Relaxed structures: Ca2NF

In Ca2NF, every F atom was replaced by H or Cl. Each began in the structure of Ca2NF, and the atoms and the lattice relaxed within its symmetry.

Ca2NF (P-3m1), unstable to distortion according to a learned potential, relaxed in PBEsol (VASP):
{"group": "P-3m1", "cell": {"a": 3.425, "c": 6.053}, "sites": [["Ca", "2d", "1/3", "2/3", 0.7125], ["F", "1a", 0, 0, 0], ["N", "1b", 0, 0, 0.5]]}

Ca2NH (P-3m1), relaxed in PBEsol (VASP):
{"group": "P-3m1", "cell": {"a": 3.465, "c": 6.076}, "sites": [["Ca", "2d", "1/3", "2/3", 0.7095], ["H", "1a", 0, 0, 0], ["N", "1b", 0, 0, 0.5]]}

Ca2NCl (P-3m1), relaxed in PBEsol (VASP):
{"group": "P-3m1", "cell": {"a": 3.566, "c": 6.783}, "sites": [["Ca", "2d", "1/3", "2/3", 0.6845], ["Cl", "1a", 0, 0, 0], ["N", "1b", 0, 0, 0.5]]}

Ca2NH (P-3m1), held on the lattice of Ca2NF, relaxed in PBEsol (VASP):
{"group": "P-3m1", "cell": {"a": 3.425, "c": 6.053}, "sites": [["Ca", "2d", "1/3", "2/3", 0.7112], ["H", "1a", 0, 0, 0], ["N", "1b", 0, 0, 0.5]]}
